Computed properties of MgZn5C2Se2 (I4/mmm)

MgZn5C2Se2 was built from Mg3CTe (Pm-3m; itself a randomly generated crystal) by replacing Te by Se, then replacing 83.3% of the Mg by Zn in an ordered pattern.

The geometry is from PBEsol (GPAW, 550 eV cutoff) under symmetry constraints. Single-point runs followed with PBE (VASP). Values from the machine-learned potential PET-OMat-S follow a separate relaxation.

Computing times, on virtual CPUs of a shared server
Method | k-points | One run
PBEsol (GPAW) | 6×6×6 | 3.9 min on 6 CPUs
PBE (VASP) | 6×6×6 | not given
PET-OMat-S | n/a | under 1 s on 1 CPU
One run is the wall time to compute the 10-atom cell from scratch, at fixed geometry with those k-points, plus any analysis of its bands, orbitals and charges, which differs between methods.

A machine-learned potential finds that this structure, once disturbed, distorts and gains at least 8 meV per atom. The formation energy's elemental references include diamond-cubic C.

The crystal is tetragonal (I4/mmm). Its primitive cell in extended XYZ format, in Å:
10
Lattice="4.0427 0 4.0427 0 4.4477 4.0427 -4.0427 0 4.0427" pbc="T T T"
C 0 0.129 8.085
C 0 4.319 8.085
Zn -2.021 0 4.043
Zn 2.021 0 4.043
Zn 0 2.224 8.085
Zn 0 0 2.021
Zn 0 0 6.064
Mg 0 2.224 4.043
Se -2.021 2.224 6.064
Se 2.021 2.224 6.064

At 0 K, PET-OMat-S finds it unstable, with imaginary vibration at the zone centre (down to 51i cm⁻¹). In PBEsol it is unstable against its elements.

Method | Band gap (eV) | Formation energy (eV/atom) | Volume per atom (Å³) | Bulk modulus (GPa)
PBEsol | 0.31 | 0.081 | 14.54 | n/a
PET-OMat-S | n/a | 0.076 | 15.21 | 89
PBE | 0.40 | n/a | n/a | n/a

In PBEsol the gap is indirect; the conduction edge is mainly Zn p.